Relaxed crystal structures

EuRu2CP (Cmcm), relaxed in r2SCAN:
{"group": "Cmcm", "cell": {"a": 3.886, "b": 10.891, "c": 7.096}, "sites": [["Eu", "4c", 0, 0.4548, 0.25], ["Ru", "8f", 0, 0.1673, 0.0555], ["C", "4a", 0, 0, 0], ["P", "4c", 0, 0.7304, 0.25]]}

MoRuP (Pnma), relaxed in r2SCAN:
{"group": "Pnma", "cell": {"a": 6.106, "b": 3.817, "c": 6.945}, "sites": [["Ru", "4c", 0.8581, 0.25, 0.0673], ["Mo", "4c", 0.9735, 0.25, 0.6676], ["P", "4c", 0.2394, 0.25, 0.1184]]}

RuIrP (F-43m), relaxed in r2SCAN:
{"group": "F-43m", "cell": {"a": 5.528}, "sites": [["P", "4a", 0, 0, 0], ["Ru", "4c", 0.25, 0.25, 0.25], ["Ir", "4d", 0.75, 0.75, 0.75]]}

RuIrP (P4/nmm), relaxed in r2SCAN:
{"group": "P4/nmm", "origin": 1, "cell": {"a": 3.906, "c": 5.539}, "sites": [["Ru", "2a", 0, 0, 0], ["Ir", "2b", 0, 0, 0.5], ["P", "2c", 0, 0.5, 0.2442]]}

Ru2Ir4P3 (I-4m2), relaxed in r2SCAN:
{"group": "I-4m2", "cell": {"a": 3.912, "c": 16.618}, "sites": [["Ir", "2a", 0, 0, 0], ["Ir", "2b", 0, 0, 0.5], ["Ir", "4e", 0, 0, 0.1669], ["Ru", "4e", 0, 0, 0.3331], ["P", "2c", 0, 0.5, 0.25], ["P", "4f", 0, 0.5, 0.5848]]}

Ru3Ir5P4 (P-43m), relaxed in r2SCAN:
{"group": "P-43m", "cell": {"a": 5.534}, "sites": [["Ir", "1a", 0, 0, 0], ["Ir", "1b", 0.5, 0.5, 0.5], ["Ru", "3c", 0, 0.5, 0.5], ["Ir", "3d", 0.5, 0, 0], ["P", "4e", 0.2514, 0.2514, 0.2514]]}

ZrRuP (P-62m), relaxed in r2SCAN:
{"group": "P-62m", "cell": {"a": 6.443, "c": 3.811}, "sites": [["Zr", "3g", 0.5836, 0, 0.5], ["Ru", "3f", 0.2448, 0, 0], ["P", "1b", 0, 0, 0.5], ["P", "2c", "1/3", "2/3", 0]]}

Ru3Ir3Pt2P4 (P-43m), relaxed in r2SCAN:
{"group": "P-43m", "cell": {"a": 5.556}, "sites": [["Pt", "1a", 0, 0, 0], ["Pt", "1b", 0.5, 0.5, 0.5], ["Ru", "3c", 0, 0.5, 0.5], ["Ir", "3d", 0.5, 0, 0], ["P", "4e", 0.2529, 0.2529, 0.2529]]}

RuPtP (Pnma), relaxed in r2SCAN:
{"group": "Pnma", "cell": {"a": 8.033, "b": 3.852, "c": 5.64}, "sites": [["Ru", "4c", 0.8749, 0.25, 0.0495], ["Pt", "4c", 0.8832, 0.25, 0.5518], ["P", "4c", 0.1427, 0.25, 0.1895]]}

RuIrP (Pnma), relaxed in r2SCAN:
{"group": "Pnma", "cell": {"a": 8.15, "b": 3.68, "c": 5.685}, "sites": [["Ru", "4c", 0.8853, 0.25, 0.0807], ["Ir", "4c", 0.8847, 0.25, 0.5896], ["P", "4c", 0.1628, 0.25, 0.1654]]}

Ir2P (Fm-3m), relaxed in r2SCAN:
{"group": "Fm-3m", "cell": {"a": 5.547}, "sites": [["Ir", "8c", 0.25, 0.25, 0.25], ["P", "4a", 0, 0, 0]]}
